Relaxed crystal structures

Cr2Cu5Ga3 (Pmmm), relaxed in r2SCAN:
{"group": "Pmmm", "cell": {"a": 2.661, "b": 3.683, "c": 13.321}, "sites": [["Cr", "2q", 0, 0, 0.0979], ["Cu", "1f", 0.5, 0.5, 0], ["Cu", "2q", 0, 0, 0.3065], ["Cu", "2t", 0.5, 0.5, 0.4033], ["Ga", "1c", 0, 0, 0.5], ["Ga", "2t", 0.5, 0.5, 0.2097]]}

Cr2Cu5Ga3 (P4/mmm), relaxed in r2SCAN:
{"group": "P4/mmm", "cell": {"a": 2.927, "c": 15.253}, "sites": [["Ga", "1a", 0, 0, 0], ["Cr", "2h", 0.5, 0.5, 0.1102], ["Ga", "2g", 0, 0, 0.2253], ["Cu", "2h", 0.5, 0.5, 0.3208], ["Cu", "2g", 0, 0, 0.4114], ["Cu", "1d", 0.5, 0.5, 0.5]]}

Cr2Cu5Ga3 (C2/m), relaxed in r2SCAN:
{"group": "C2/m", "cell": {"a": 6.009, "b": 6.064, "c": 27.94, "beta": 90.06}, "sites": [["Cr", "4i", 0.2495, 0, 0.4447], ["Cr", "4i", 0.2501, 0, 0.5546], ["Cr", "8j", 0.0004, 0.2523, 0.6039], ["Cu", "4g", 0, 0.284, 0], ["Cu", "4i", 0.2164, 0, 0.0481], ["Cu", "4i", 0.216, 0, 0.8561], ["Cu", "4i", 0.2187, 0, 0.2406], ["Cu", "8j", 0.0002, 0.284, 0.0957], ["Cu", "8j", 0.001, 0.2788, 0.2892], ["Cu", "8j", 0.0009, 0.2839, 0.1921], ["Ga", "4h", 0, 0.2504, 0.5], ["Ga", "4i", 0.2179, 0, 0.7619], ["Ga", "4i", 0.218, 0, 0.952], ["Ga", "4i", 0.2192, 0, 0.144], ["Ga", "4i", 0.235, 0, 0.3389], ["Ga", "4i", 0.2371, 0, 0.6593]]}

Cr2Cu5Ga3 (P21/m), relaxed in r2SCAN:
{"group": "P2_1/m", "cell": {"a": 4.417, "b": 4.236, "c": 27.268, "beta": 90}, "sites": [["Ga", "2e", 0.2511, 0.25, 0], ["Cr", "2e", 0.7505, 0.25, 0.0554], ["Cr", "2e", 0.258, 0.25, 0.1054], ["Ga", "2e", 0.7877, 0.25, 0.1617], ["Cu", "2e", 0.3291, 0.25, 0.2134], ["Ga", "2e", 0.8329, 0.25, 0.2638], ["Cu", "2e", 0.3349, 0.25, 0.3094], ["Cu", "2e", 0.8309, 0.25, 0.3576], ["Cu", "2e", 0.3314, 0.25, 0.4048], ["Ga", "2e", 0.8268, 0.25, 0.4525], ["Cu", "2e", 0.3313, 0.25, 0.5001], ["Cu", "2e", 0.8295, 0.25, 0.5478], ["Cu", "2e", 0.3307, 0.25, 0.5951], ["Ga", "2e", 0.8243, 0.25, 0.6432], ["Cu", "2e", 0.3282, 0.25, 0.6909], ["Cu", "2e", 0.827, 0.25, 0.7389], ["Cu", "2e", 0.3247, 0.25, 0.7869], ["Ga", "2e", 0.7932, 0.25, 0.8357], ["Cr", "2e", 0.2566, 0.25, 0.8949], ["Cr", "2e", 0.7507, 0.25, 0.9442]]}

Cr2Cu5Ga3 (P21/m), relaxed in r2SCAN:
{"group": "P2_1/m", "cell": {"a": 4.398, "b": 4.244, "c": 27.924, "beta": 89.96}, "sites": [["Ga", "2e", 0.2791, 0.25, 0], ["Cr", "2e", 0.787, 0.25, 0.0558], ["Ga", "2e", 0.2837, 0.25, 0.1119], ["Cr", "2e", 0.7994, 0.25, 0.1667], ["Ga", "2e", 0.3098, 0.25, 0.225], ["Cu", "2e", 0.8276, 0.25, 0.2716], ["Cu", "2e", 0.3285, 0.25, 0.3175], ["Cu", "2e", 0.8292, 0.25, 0.3626], ["Ga", "2e", 0.3303, 0.25, 0.4086], ["Cu", "2e", 0.8316, 0.25, 0.4548], ["Cu", "2e", 0.3319, 0.25, 0.4998], ["Cu", "2e", 0.8343, 0.25, 0.5451], ["Cu", "2e", 0.3302, 0.25, 0.5907], ["Cu", "2e", 0.8332, 0.25, 0.6374], ["Cu", "2e", 0.3307, 0.25, 0.6822], ["Cu", "2e", 0.8298, 0.25, 0.7284], ["Ga", "2e", 0.3116, 0.25, 0.775], ["Cr", "2e", 0.8011, 0.25, 0.8333], ["Ga", "2e", 0.2848, 0.25, 0.8881], ["Cr", "2e", 0.7874, 0.25, 0.9442]]}

Cr2Cu5Ga3 (R3m), relaxed in r2SCAN:
{"group": "R3m", "cell": {"a": 12.357, "c": 15.288}, "sites": [["Ga", "9b", -0.0805, 0.0805, 0.9613], ["Cu", "3a", 0, 0, 0.8347], ["Cu", "9b", 0.1097, -0.1097, 0.0546], ["Cu", "9b", -0.1179, 0.1179, 0.1158], ["Cu", "9b", 0.1183, -0.1183, 0.8842], ["Cu", "9b", 0.0744, -0.0744, 0.2054], ["Cu", "9b", -0.1119, 0.1119, 0.8018], ["Cu", "18c", 0.3204, 0.0152, 0.9934], ["Cu", "9b", -0.0716, 0.0716, 0.4668], ["Cr", "3a", 0, 0, 0.3335], ["Cr", "9b", 0.1197, -0.1197, 0.5605], ["Cr", "9b", -0.1091, 0.1091, 0.6242], ["Cr", "9b", 0.1191, -0.1191, 0.3785], ["Ga", "9b", 0.0957, -0.0957, 0.7261], ["Ga", "9b", -0.1157, 0.1157, 0.2999], ["Ga", "18c", 0.3321, 0.0346, 0.4927]]}

Cr2Cu5Ga3 (P21/m), relaxed in r2SCAN:
{"group": "P2_1/m", "cell": {"a": 4.447, "b": 4.242, "c": 13.749, "beta": 89.79}, "sites": [["Ga", "2e", 0.301, 0.25, -0.0035], ["Cr", "2e", 0.8171, 0.25, 0.1082], ["Ga", "2e", 0.327, 0.25, 0.2198], ["Cu", "2e", 0.8338, 0.25, 0.3106], ["Cu", "2e", 0.3313, 0.25, 0.407], ["Cu", "2e", 0.8322, 0.25, 0.4998], ["Ga", "2e", 0.3282, 0.25, 0.5948], ["Cu", "2e", 0.8313, 0.25, 0.6897], ["Cu", "2e", 0.3251, 0.25, 0.7832], ["Cr", "2e", 0.8115, 0.25, 0.8922]]}

Cr2Cu5Ga3 (Pmm2), relaxed in r2SCAN:
{"group": "Pmm2", "cell": {"a": 4.252, "b": 27.244, "c": 4.47}, "sites": [["Cu", "1a", 0, 0, 0.312], ["Ga", "1c", 0.5, 0, 0.6723], ["Cr", "2g", 0, 0.0536, 0.8035], ["Cr", "2h", 0.5, 0.0532, 0.1742], ["Ga", "2g", 0, 0.1056, 0.2949], ["Ga", "2h", 0.5, 0.1096, 0.6894], ["Cr", "2g", 0, 0.1619, 0.8137], ["Cr", "2h", 0.5, 0.1617, 0.1793], ["Ga", "2g", 0, 0.2177, 0.3248], ["Cu", "2h", 0.5, 0.216, 0.6684], ["Cu", "2g", 0, 0.2633, 0.8314], ["Cu", "2h", 0.5, 0.2631, 0.1637], ["Cu", "2g", 0, 0.3118, 0.3291], ["Ga", "2h", 0.5, 0.311, 0.6673], ["Cu", "2g", 0, 0.3581, 0.8308], ["Cu", "2h", 0.5, 0.3583, 0.1623], ["Ga", "2g", 0, 0.4058, 0.3275], ["Cu", "2h", 0.5, 0.4056, 0.6646], ["Cu", "2g", 0, 0.4528, 0.8322], ["Cu", "2h", 0.5, 0.4526, 0.1626], ["Cu", "1b", 0, 0.5, 0.3301], ["Ga", "1d", 0.5, 0.5, 0.667]]}

Cr2Cu5Ga3 (P4/nmm), relaxed in r2SCAN:
{"group": "P4/nmm", "origin": 1, "cell": {"a": 3.839, "c": 17.581}, "sites": [["Ga", "2c", 0, 0.5, 0.9995], ["Cr", "4f", 0, 0, 0.1084], ["Ga", "2c", 0, 0.5, 0.2169], ["Cu", "2c", 0, 0.5, 0.7859], ["Cu", "4f", 0, 0, 0.3109], ["Cu", "2c", 0, 0.5, 0.4058], ["Ga", "2c", 0, 0.5, 0.5946], ["Cu", "2b", 0, 0, 0.5]]}

Cr2Cu5Ga3 (P4/nmm), relaxed in r2SCAN:
{"group": "P4/nmm", "origin": 2, "cell": {"a": 4.035, "c": 15.971}, "sites": [["Cr", "4f", 0.75, 0.25, 0.3897], ["Cu", "2a", 0.75, 0.25, 0], ["Cu", "2c", 0.25, 0.25, 0.0937], ["Cu", "2c", 0.25, 0.25, 0.7194], ["Cu", "4f", 0.75, 0.25, 0.1866], ["Ga", "2c", 0.25, 0.25, 0.2788], ["Ga", "2c", 0.25, 0.25, 0.5011], ["Ga", "2c", 0.25, 0.25, 0.9064]]}

Cr2Cu5Ga3 (P21/m), relaxed in r2SCAN:
{"group": "P2_1/m", "cell": {"a": 4.467, "b": 4.26, "c": 40.792, "beta": 90.07}, "sites": [["Ga", "2e", 0.3023, 0.25, 0.9986], ["Cr", "2e", 0.8187, 0.25, 0.0363], ["Ga", "2e", 0.3209, 0.25, 0.0717], ["Cr", "2e", 0.8199, 0.25, 0.1072], ["Ga", "2e", 0.3051, 0.25, 0.1448], ["Cr", "2e", 0.8149, 0.25, 0.1795], ["Cu", "2e", 0.3266, 0.25, 0.2158], ["Cu", "2e", 0.8313, 0.25, 0.2472], ["Ga", "2e", 0.3283, 0.25, 0.2792], ["Cu", "2e", 0.8332, 0.25, 0.3108], ["Cu", "2e", 0.3311, 0.25, 0.3424], ["Cu", "2e", 0.8335, 0.25, 0.3738], ["Ga", "2e", 0.3296, 0.25, 0.4054], ["Cu", "2e", 0.8341, 0.25, 0.437], ["Cu", "2e", 0.3324, 0.25, 0.4685], ["Cu", "2e", 0.8345, 0.25, 0.4999], ["Ga", "2e", 0.3304, 0.25, 0.5315], ["Cu", "2e", 0.8352, 0.25, 0.5631], ["Cu", "2e", 0.3337, 0.25, 0.5946], ["Cu", "2e", 0.8361, 0.25, 0.626], ["Ga", "2e", 0.3319, 0.25, 0.6575], ["Cu", "2e", 0.8354, 0.25, 0.6893], ["Cu", "2e", 0.3338, 0.25, 0.7203], ["Cu", "2e", 0.8359, 0.25, 0.7527], ["Ga", "2e", 0.3295, 0.25, 0.7831], ["Cr", "2e", 0.8188, 0.25, 0.8204], ["Ga", "2e", 0.3008, 0.25, 0.858], ["Cr", "2e", 0.8096, 0.25, 0.8925], ["Cu", "2e", 0.3184, 0.25, 0.9282], ["Cr", "2e", 0.8105, 0.25, 0.9639]]}

Cu3Ga (Pmmn), no spin, relaxed in r2SCAN:
{"group": "Pmmn", "origin": 2, "cell": {"a": 5.191, "b": 4.192, "c": 4.459}, "sites": [["Ga", "2a", 0.25, 0.25, 0.3288], ["Cu", "2b", 0.25, 0.75, 0.6693], ["Cu", "4f", -0.0006, 0.25, 0.8326]]}

Cu3Ga (I4/mmm), no spin, relaxed in r2SCAN:
{"group": "I4/mmm", "cell": {"a": 3.655, "c": 7.267}, "sites": [["Ga", "2a", 0, 0, 0], ["Cu", "2b", 0, 0, 0.5], ["Cu", "4d", 0, 0.5, 0.25]]}

Cr2Cu5Ga3 (P21/m), relaxed in r2SCAN:
{"group": "P2_1/m", "cell": {"a": 5.221, "b": 4.203, "c": 23.375, "beta": 93.72}, "sites": [["Cr", "2e", 0.0646, 0.25, 0.469], ["Cr", "2e", 0.5691, 0.25, 0.4766], ["Cr", "2e", 0.7625, 0.25, 0.5787], ["Cr", "2e", 0.8704, 0.25, 0.3652], ["Cu", "2e", 0.0198, 0.25, 0.0626], ["Cu", "2e", 0.0713, 0.25, 0.2537], ["Cu", "2e", 0.1914, 0.25, 0.7775], ["Cu", "2e", 0.2369, 0.25, 0.9676], ["Cu", "2e", 0.2979, 0.25, 0.1599], ["Cu", "2e", 0.4197, 0.25, 0.6783], ["Cu", "2e", 0.4623, 0.25, 0.8724], ["Cu", "2e", 0.6838, 0.25, 0.777], ["Cu", "2e", 0.7415, 0.25, 0.9685], ["Cu", "2e", 0.7977, 0.25, 0.1584], ["Ga", "2e", 0.257, 0.25, 0.5738], ["Ga", "2e", 0.3705, 0.25, 0.364], ["Ga", "2e", 0.5174, 0.25, 0.0637], ["Ga", "2e", 0.5778, 0.25, 0.2549], ["Ga", "2e", 0.923, 0.25, 0.6864], ["Ga", "2e", 0.9599, 0.25, 0.8715]]}
